Relaxed structures from a DFT study of interstitial B at the Frank partial of interstitial type in Si (Fd-3m)

They can include metastable forms and reference structures, such as a clean host or a free molecule. Learned potentials proposed many of the starting structures, and made any amorphous part.

The defect in the dipole's cell (BSi624, net moment 1 μB), relaxed in r2SCAN:
625
Lattice="20.0514 -20.3168 -0.0005 20.2121 20.3168 -0.0013 0 0 15.3992" pbc="T T T"
Si 25.357 -12.393 0.021
Si 18.65 -9.76 0.019
Si 14.117 -9.168 0.004
Si 20.898 -9.01 0.04
Si 14.135 -6.775 0.043
Si 25.559 6.795 0.038
Si 18.795 9.026 0.038
Si 25.577 9.187 0.001
Si 21.044 9.775 0.018
Si 14.336 12.408 0.017
Si 25.374 -10.05 0.059
Si 27.658 -9.521 0.103
Si 27.656 -7.138 0.118
Si 20.924 -6.659 0.079
Si 29.92 -6.559 0.129
Si 23.203 -5.97 0.099
Si 16.37 -5.901 0.068
Si 23.245 -3.594 0.138
Si 16.383 -3.52 0.119
Si 11.799 -2.814 0.121
Si 18.662 -2.739 0.128
Si 21.035 2.753 0.126
Si 27.898 2.827 0.119
Si 23.312 3.536 0.114
Si 16.452 3.603 0.141
Si 23.326 5.917 0.065
Si 16.495 5.98 0.102
Si 9.777 6.56 0.132
Si 18.772 6.674 0.078
Si 12.043 7.137 0.118
Si 12.041 9.517 0.098
Si 14.322 10.062 0.058
Si 29.94 -4.16 0.172
Si 25.531 -2.885 0.163
Si 18.71 -0.366 0.189
Si 20.984 0.38 0.186
Si 14.166 2.891 0.169
Si 9.756 4.162 0.178
Si 25.524 -0.462 0.275
Si 14.175 0.47 0.28
Si 11.914 -0.298 0.427
Si 27.784 0.306 0.425
Si 8.282 -1.341 1.472
Si 31.376 1.353 1.479
Si 5.992 -1.136 1.597
Si 33.732 -1.129 1.623
Si 33.664 1.135 1.61
Si 35.843 -1.945 1.733
Si 5.947 1.126 1.657
Si 3.837 1.953 1.741
Si 37.803 1.982 1.741
Si 22.078 18.352 1.733
Si 19.738 -19.147 1.757
Si 17.56 -15.994 1.837
Si 6.381 -4.765 1.841
Si 8.5 -3.635 1.841
Si 31.195 3.653 1.835
Si 33.312 4.782 1.837
Si 22.127 16.01 1.836
Si 19.931 19.159 1.751
Si 24.114 -16.064 1.871
Si 19.755 -15.205 1.855
Si 26.441 -13.254 1.945
Si 13.084 -13.209 1.868
Si 19.754 -12.874 1.899
Si 15.266 -12.232 1.889
Si 21.988 -12.146 1.921
Si 15.274 -9.875 1.926
Si 10.812 -9.578 1.891
Si 17.503 -9.019 1.948
Si 10.857 -7.198 1.888
Si 33.334 -4.724 1.89
Si 35.629 -4.245 1.865
Si 6.359 4.737 1.899
Si 28.841 7.215 1.884
Si 22.192 9.035 1.946
Si 28.887 9.594 1.889
Si 24.42 9.893 1.924
Si 17.703 12.159 1.92
Si 24.426 12.25 1.887
Si 19.937 12.887 1.898
Si 26.611 13.225 1.867
Si 13.254 13.264 1.945
Si 19.933 15.218 1.854
Si 28.741 -10.443 2.031
Si 22.01 -9.81 1.962
Si 24.286 -9.184 1.986
Si 31.009 -7.514 2.026
Si 24.308 -6.821 2.021
Si 17.521 -6.657 1.989
Si 26.587 -6.205 2.046
Si 12.979 -6.034 1.972
Si 19.783 -5.882 2.008
Si 12.967 -3.597 2.036
Si 19.815 -3.518 2.049
Si 24.466 2.755 2.045
Si 19.883 3.533 2.049
Si 26.723 3.625 2.022
Si 19.914 5.898 2.007
Si 26.716 6.058 1.965
Si 13.108 6.205 2.048
Si 22.176 6.673 1.987
Si 15.387 6.83 2.022
Si 8.693 7.494 2.042
Si 15.408 9.196 1.987
Si 17.683 9.823 1.962
Si 10.96 10.429 2.025
Si 26.619 -3.797 2.078
Si 28.897 -3.167 2.134
Si 22.103 -2.786 2.067
Si 15.229 -2.738 2.051
Si 22.119 -0.409 2.118
Si 17.573 0.421 2.124
Si 17.596 2.798 2.068
Si 10.791 3.154 2.137
Si 13.07 3.798 2.084
Si 15.305 -0.343 2.178
Si 24.381 0.358 2.162
Si 28.828 -0.719 2.424
Si 10.874 0.715 2.426
Si 8.82 -0.072 3.333
Si 30.87 0.073 3.356
Si 5.019 -1.925 3.55
Si 32.546 -1.583 3.594
Si 7.149 1.595 3.576
Si 34.63 1.925 3.566
Si 20.752 -18.346 3.686
Si 2.861 -1.159 3.656
Si 36.831 -1.138 3.659
Si 2.839 1.154 3.667
Si 36.793 1.173 3.654
Si 18.917 18.357 3.682
Si 20.827 -16.004 3.778
Si 23.044 -15.266 3.799
Si 16.466 -15.232 3.769
Si 23.076 -12.952 3.843
Si 16.43 -12.909 3.81
Si 18.643 -12.101 3.828
Si 11.958 -10.234 3.819
Si 9.707 -6.542 3.803
Si 5.177 -4.214 3.757
Si 9.726 -4.151 3.788
Si 32.239 -3.878 3.819
Si 7.444 3.88 3.82
Si 29.972 4.177 3.781
Si 34.511 4.221 3.754
Si 29.99 6.566 3.8
Si 32.129 7.718 3.798
Si 27.741 10.249 3.817
Si 21.046 12.115 3.828
Si 27.783 12.614 3.796
Si 23.259 12.924 3.809
Si 16.614 12.964 3.843
Si 23.221 15.245 3.768
Si 16.641 15.277 3.797
Si 18.857 16.015 3.775
Si 25.355 -12.397 3.872
Si 25.37 -10.054 3.909
Si 18.65 -9.76 3.869
Si 14.118 -9.166 3.855
Si 20.899 -9.01 3.89
Si 14.135 -6.774 3.894
Si 20.925 -6.659 3.93
Si 16.371 -5.9 3.918
Si 23.327 5.916 3.916
Si 16.494 5.981 3.95
Si 18.772 6.674 3.93
Si 25.561 6.792 3.89
Si 18.795 9.027 3.891
Si 25.578 9.184 3.852
Si 21.044 9.775 3.868
Si 14.321 10.062 3.911
Si 14.335 12.408 3.875
Si 27.654 -9.529 3.954
Si 27.65 -7.148 3.967
Si 29.921 -6.61 3.964
Si 23.206 -5.97 3.95
Si 29.93 -4.234 3.993
Si 23.248 -3.593 3.99
Si 16.384 -3.52 3.969
Si 25.535 -2.879 4.012
Si 11.799 -2.814 3.971
Si 18.663 -2.738 3.979
Si 18.713 -0.366 4.042
Si 20.989 0.38 4.041
Si 21.037 2.753 3.977
Si 14.165 2.893 4.018
Si 27.892 2.854 3.954
Si 23.315 3.535 3.966
Si 16.451 3.604 3.99
Si 9.756 4.163 4.027
Si 9.777 6.56 3.983
Si 12.042 7.139 3.97
Si 12.04 9.52 3.953
Si 25.504 -0.455 4.11
Si 14.174 0.471 4.13
Si 27.747 0.349 4.221
Si 11.913 -0.297 4.276
Si 8.294 -1.34 5.321
Si 31.363 1.39 5.329
Si 6.006 -1.136 5.447
Si 5.949 1.125 5.506
Si 33.658 1.154 5.49
Si 19.736 -19.149 5.605
Si 35.856 -1.931 5.6
Si 33.737 -1.108 5.57
Si 3.84 1.955 5.591
Si 37.803 1.981 5.586
Si 22.057 18.352 5.592
Si 19.902 19.157 5.619
Si 24.116 -16.062 5.721
Si 17.557 -15.996 5.69
Si 19.752 -15.204 5.707
Si 13.091 -13.204 5.722
Si 19.753 -12.873 5.75
Si 15.27 -12.228 5.741
Si 10.81 -9.574 5.742
Si 10.856 -7.195 5.738
Si 6.383 -4.766 5.691
Si 35.626 -4.232 5.717
Si 8.502 -3.636 5.69
Si 31.206 3.692 5.686
Si 6.361 4.738 5.749
Si 33.33 4.788 5.696
Si 28.843 7.212 5.739
Si 28.888 9.592 5.742
Si 24.428 12.249 5.737
Si 19.934 12.889 5.749
Si 26.612 13.224 5.716
Si 19.929 15.22 5.707
Si 22.123 16.011 5.687
Si 26.442 -13.253 5.796
Si 21.988 -12.145 5.771
Si 15.277 -9.872 5.777
Si 22.012 -9.809 5.812
Si 24.288 -9.183 5.837
Si 17.505 -9.017 5.798
Si 17.522 -6.656 5.839
Si 12.978 -6.033 5.822
Si 33.33 -4.714 5.754
Si 26.72 6.053 5.819
Si 22.176 6.673 5.837
Si 22.193 9.034 5.796
Si 15.409 9.19 5.836
Si 17.681 9.828 5.814
Si 24.421 9.892 5.774
Si 17.698 12.166 5.777
Si 13.252 13.27 5.802
Si 28.742 -10.441 5.883
Si 31.007 -7.505 5.893
Si 24.314 -6.818 5.872
Si 26.597 -6.204 5.897
Si 19.785 -5.881 5.858
Si 26.615 -3.79 5.938
Si 12.967 -3.596 5.886
Si 19.817 -3.517 5.9
Si 22.106 -2.785 5.918
Si 15.229 -2.737 5.9
Si 30.952 -1.739 5.894
Si 17.595 2.799 5.917
Si 24.472 2.754 5.898
Si 19.883 3.532 5.898
Si 26.732 3.616 5.881
Si 13.07 3.798 5.934
Si 19.914 5.896 5.857
Si 13.108 6.205 5.899
Si 15.388 6.826 5.871
Si 8.694 7.495 5.893
Si 10.96 10.436 5.883
Si 28.944 -3.267 5.999
Si 22.133 -0.408 5.974
Si 15.304 -0.342 6.027
Si 17.571 0.422 5.974
Si 24.402 0.358 6.023
Si 10.791 3.154 5.987
Si 28.75 -0.664 6.216
Si 10.875 0.716 6.276
Si 8.822 -0.071 7.184
Si 30.813 0.26 7.26
Si 5.026 -1.926 7.393
Si 7.15 1.595 7.426
Si 20.752 -18.343 7.533
Si 2.87 -1.159 7.497
Si 2.838 1.154 7.515
Si 36.798 1.166 7.495
Si 34.628 1.901 7.459
Si 20.83 -16.002 7.626
Si 23.047 -15.263 7.648
Si 16.458 -15.242 7.624
Si 5.178 -4.215 7.606
Si 9.726 -4.15 7.638
Si 36.782 -1.147 7.568
Si 29.981 4.171 7.642
Si 34.503 4.199 7.624
Si 32.127 7.722 7.648
Si 27.783 12.615 7.645
Si 23.222 15.244 7.616
Si 18.849 16.015 7.627
Si 18.879 18.357 7.555
Si 16.427 -12.917 7.662
Si 23.079 -12.949 7.693
Si 25.359 -12.392 7.722
Si 18.641 -12.104 7.679
Si 11.956 -10.231 7.668
Si 18.649 -9.762 7.72
Si 14.118 -9.165 7.705
Si 20.899 -9.01 7.741
Si 14.135 -6.773 7.744
Si 9.707 -6.541 7.654
Si 32.284 -3.871 7.707
Si 32.737 -1.571 7.665
Si 7.444 3.88 7.671
Si 29.992 6.562 7.658
Si 25.561 6.792 7.741
Si 18.795 9.025 7.74
Si 25.579 9.184 7.702
Si 21.044 9.774 7.717
Si 27.74 10.251 7.667
Si 21.047 12.114 7.676
Si 14.336 12.397 7.722
Si 23.26 12.922 7.658
Si 16.607 12.98 7.699
Si 16.627 15.3 7.662
Si 25.377 -10.048 7.76
Si 27.662 -9.518 7.805
Si 27.664 -7.134 7.823
Si 20.927 -6.658 7.779
Si 23.208 -5.968 7.801
Si 16.371 -5.899 7.768
Si 23.249 -3.59 7.841
Si 16.384 -3.519 7.818
Si 11.799 -2.814 7.821
Si 18.663 -2.738 7.828
Si 21.037 2.753 7.827
Si 27.904 2.852 7.822
Si 23.315 3.535 7.815
Si 16.451 3.604 7.84
Si 23.327 5.916 7.765
Si 16.494 5.98 7.8
Si 9.777 6.559 7.833
Si 18.772 6.673 7.779
Si 12.042 7.138 7.821
Si 12.041 9.519 7.806
Si 14.323 10.054 7.758
Si 29.939 -6.591 7.851
Si 29.974 -4.204 7.919
Si 25.537 -2.879 7.873
Si 18.713 -0.366 7.891
Si 20.99 0.38 7.889
Si 14.165 2.892 7.868
Si 9.757 4.162 7.878
Si 25.553 -0.456 7.967
Si 14.174 0.471 7.98
Si 11.913 -0.297 8.126
Si 27.83 0.343 8.148
Si 8.292 -1.34 9.172
Si 6.004 -1.136 9.297
Si 33.723 0.901 9.318
Si 31.478 1.388 9.283
Si 35.551 -1.836 9.422
B 33.704 -1.08 9.387
Si 5.948 1.125 9.355
Si 3.838 1.955 9.44
Si 37.802 1.973 9.436
Si 22.077 18.349 9.432
Si 19.739 -19.147 9.453
Si 17.563 -16.003 9.539
Si 6.383 -4.766 9.54
Si 8.502 -3.635 9.54
Si 33.318 4.799 9.545
Si 22.124 16.008 9.534
Si 19.931 19.159 9.451
Si 24.116 -16.062 9.57
Si 19.755 -15.205 9.556
Si 26.442 -13.253 9.646
Si 13.086 -13.197 9.572
Si 19.755 -12.874 9.599
Si 15.268 -12.228 9.59
Si 21.989 -12.144 9.621
Si 15.276 -9.872 9.627
Si 10.81 -9.574 9.593
Si 17.504 -9.017 9.648
Si 10.856 -7.195 9.589
Si 33.349 -4.771 9.619
Si 35.606 -4.169 9.568
Si 31.21 3.679 9.552
Si 6.36 4.738 9.599
Si 28.84 7.216 9.59
Si 22.193 9.034 9.646
Si 28.887 9.595 9.591
Si 24.421 9.892 9.624
Si 17.7 12.162 9.62
Si 24.428 12.249 9.586
Si 19.936 12.886 9.597
Si 26.612 13.225 9.566
Si 19.93 15.217 9.553
Si 28.742 -10.443 9.734
Si 22.013 -9.809 9.662
Si 24.289 -9.181 9.687
Si 24.313 -6.817 9.722
Si 17.522 -6.656 9.689
Si 26.594 -6.199 9.749
Si 12.978 -6.033 9.672
Si 19.785 -5.881 9.707
Si 12.967 -3.596 9.736
Si 19.816 -3.516 9.749
Si 24.472 2.755 9.747
Si 19.884 3.532 9.748
Si 26.728 3.622 9.737
Si 19.915 5.896 9.706
Si 26.718 6.057 9.671
Si 13.108 6.204 9.749
Si 22.177 6.672 9.687
Si 15.387 6.826 9.722
Si 8.693 7.494 9.743
Si 15.409 9.19 9.687
Si 17.682 9.825 9.661
Si 10.96 10.427 9.741
Si 13.256 13.231 9.654
Si 31.011 -7.518 9.758
Si 26.63 -3.792 9.785
Si 28.908 -3.152 9.841
Si 22.105 -2.785 9.767
Si 15.229 -2.737 9.75
Si 22.138 -0.408 9.817
Si 17.573 0.422 9.823
Si 17.596 2.798 9.767
Si 10.791 3.154 9.837
Si 13.07 3.797 9.784
Si 15.305 -0.342 9.877
Si 24.41 0.358 9.866
Si 28.853 -0.712 10.136
Si 10.874 0.716 10.127
Si 8.821 -0.071 11.034
Si 32.68 -1.541 11.067
Si 30.903 0.037 11.061
Si 5.027 -1.926 11.245
Si 34.642 1.895 11.221
Si 2.871 -1.159 11.346
Si 36.767 -1.155 11.304
Si 7.148 1.595 11.276
Si 18.87 18.356 11.35
Si 20.752 -18.343 11.382
Si 2.838 1.154 11.364
Si 36.805 1.159 11.355
Si 34.509 4.19 11.443
Si 20.831 -16.001 11.476
Si 23.048 -15.262 11.498
Si 16.459 -15.242 11.465
Si 16.428 -12.918 11.51
Si 23.081 -12.947 11.542
Si 18.641 -12.105 11.527
Si 11.956 -10.232 11.52
Si 9.707 -6.54 11.504
Si 5.178 -4.215 11.455
Si 9.726 -4.15 11.488
Si 32.282 -3.808 11.492
Si 7.443 3.879 11.52
Si 29.967 4.172 11.493
Si 29.988 6.561 11.506
Si 32.123 7.721 11.499
Si 27.739 10.252 11.517
Si 21.047 12.114 11.525
Si 27.783 12.616 11.496
Si 23.26 12.923 11.507
Si 16.608 12.981 11.534
Si 23.222 15.244 11.464
Si 16.63 15.301 11.481
Si 18.852 16.015 11.471
Si 25.361 -12.389 11.571
Si 25.379 -10.044 11.609
Si 18.649 -9.763 11.569
Si 14.117 -9.165 11.555
Si 20.898 -9.011 11.59
Si 14.135 -6.773 11.593
Si 20.924 -6.66 11.629
Si 23.204 -5.97 11.65
Si 16.37 -5.9 11.617
Si 23.328 5.915 11.615
Si 18.772 6.672 11.628
Si 25.561 6.793 11.593
Si 18.796 9.024 11.588
Si 25.578 9.185 11.553
Si 21.044 9.774 11.567
Si 14.325 10.049 11.614
Si 14.339 12.39 11.578
Si 27.665 -9.512 11.653
Si 27.669 -7.125 11.67
Si 29.936 -6.539 11.683
Si 29.972 -4.133 11.725
Si 23.248 -3.593 11.689
Si 16.383 -3.519 11.668
Si 25.534 -2.883 11.717
Si 11.799 -2.814 11.671
Si 18.662 -2.738 11.678
Si 18.716 -0.366 11.739
Si 20.994 0.38 11.736
Si 21.038 2.752 11.676
Si 27.9 2.83 11.666
Si 14.165 2.891 11.717
Si 23.316 3.534 11.666
Si 16.451 3.604 11.689
Si 9.756 4.162 11.728
Si 16.494 5.98 11.65
Si 9.777 6.559 11.683
Si 12.043 7.135 11.673
Si 12.042 9.514 11.659
Si 25.529 -0.46 11.822
Si 14.174 0.47 11.829
Si 11.912 -0.297 11.976
Si 27.788 0.311 11.969
Si 8.293 -1.34 13.023
Si 31.403 1.338 13.032
Si 6.005 -1.136 13.148
Si 33.726 -1.129 13.127
Si 5.947 1.125 13.206
Si 33.691 1.134 13.152
Si 19.739 -19.15 13.302
Si 35.843 -1.93 13.281
Si 3.837 1.955 13.29
Si 37.806 1.978 13.286
Si 22.056 18.351 13.269
Si 19.9 19.155 13.275
Si 24.117 -16.062 13.42
Si 17.559 -15.998 13.385
Si 19.753 -15.205 13.404
Si 13.085 -13.221 13.414
Si 19.754 -12.874 13.448
Si 15.264 -12.236 13.437
Si 10.809 -9.574 13.443
Si 10.856 -7.195 13.439
Si 6.382 -4.765 13.39
Si 33.333 -4.711 13.428
Si 35.628 -4.232 13.418
Si 8.501 -3.635 13.39
Si 31.193 3.638 13.386
Si 6.361 4.739 13.448
Si 33.313 4.766 13.38
Si 28.839 7.215 13.439
Si 28.886 9.594 13.441
Si 24.427 12.251 13.436
Si 19.935 12.888 13.445
Si 26.611 13.226 13.416
Si 19.932 15.219 13.4
Si 22.125 16.011 13.382
Si 26.443 -13.252 13.495
Si 21.989 -12.144 13.47
Si 15.274 -9.878 13.475
Si 22.012 -9.809 13.511
Si 24.288 -9.181 13.536
Si 17.502 -9.02 13.497
Si 17.52 -6.658 13.538
Si 12.978 -6.033 13.522
Si 26.719 6.05 13.52
Si 22.175 6.673 13.536
Si 22.192 9.035 13.495
Si 15.411 9.187 13.539
Si 17.682 9.827 13.508
Si 24.419 9.894 13.474
Si 17.7 12.165 13.461
Si 13.254 13.275 13.489
Si 28.744 -10.438 13.581
Si 31.007 -7.489 13.59
Si 24.312 -6.817 13.571
Si 26.592 -6.198 13.596
Si 19.782 -5.882 13.557
Si 26.632 -3.79 13.63
Si 12.967 -3.596 13.586
Si 19.814 -3.518 13.598
Si 22.102 -2.786 13.616
Si 15.228 -2.738 13.6
Si 17.595 2.798 13.617
Si 24.471 2.751 13.597
Si 19.883 3.532 13.597
Si 26.731 3.611 13.583
Si 13.071 3.794 13.634
Si 19.914 5.896 13.556
Si 13.11 6.199 13.599
Si 15.388 6.824 13.574
Si 8.695 7.498 13.592
Si 10.959 10.446 13.581
Si 28.91 -3.144 13.681
Si 22.13 -0.409 13.671
Si 15.305 -0.342 13.726
Si 17.572 0.422 13.671
Si 24.398 0.354 13.72
Si 10.79 3.153 13.687
Si 28.819 -0.705 13.971
Si 10.874 0.714 13.977
Si 8.82 -0.071 14.886
Si 30.865 0.077 14.892
Si 5.016 -1.925 15.09
Si 32.537 -1.59 15.075
Si 7.149 1.595 15.125
Si 34.649 1.93 15.108
Si 20.75 -18.346 15.232
Si 2.857 -1.16 15.188
Si 36.84 -1.14 15.21
Si 2.836 1.153 15.215
Si 36.806 1.171 15.205
Si 18.924 18.356 15.225
Si 20.828 -16.004 15.324
Si 23.045 -15.264 15.347
Si 16.465 -15.232 15.316
Si 5.178 -4.214 15.305
Si 9.725 -4.15 15.339
Si 29.97 4.164 15.332
Si 34.51 4.221 15.301
Si 32.127 7.713 15.342
Si 27.782 12.617 15.346
Si 23.221 15.246 15.314
Si 16.645 15.276 15.342
Si 18.859 16.014 15.323
Si 23.078 -12.951 15.392
Si 16.43 -12.91 15.359
Si 18.643 -12.101 15.377
Si 11.958 -10.238 15.366
Si 9.707 -6.54 15.354
Si 32.25 -3.871 15.359
Si 7.443 3.88 15.37
Si 29.99 6.555 15.35
Si 27.739 10.253 15.366
Si 21.046 12.115 15.374
Si 23.259 12.924 15.357
Si 16.615 12.963 15.389
